Relaxed crystal structures

LiBaB3S6 (Cc), relaxed in r2SCAN:
{"group": "Cc", "cell": {"a": 15.182, "b": 8.879, "c": 8.284, "beta": 117.45}, "sites": [["Li", "4a", 0, 0.1007, 0], ["Ba", "4a", 0.1577, 0.379, 0.4544], ["B", "4a", 0.1973, 0.042, 0.8814], ["B", "4a", 0.3281, 0.315, 0.9048], ["B", "4a", 0.417, 0.0003, 0.98], ["S", "4a", 0.0209, 0.3819, 0.0247], ["S", "4a", 0.0822, 0.0375, 0.3443], ["S", "4a", 0.2061, 0.2466, 0.8654], ["S", "4a", 0.2982, 0.0888, 0.4245], ["S", "4a", 0.3279, 0.4921, 0.3475], ["S", "4a", 0.4404, 0.202, 0.9879]]}
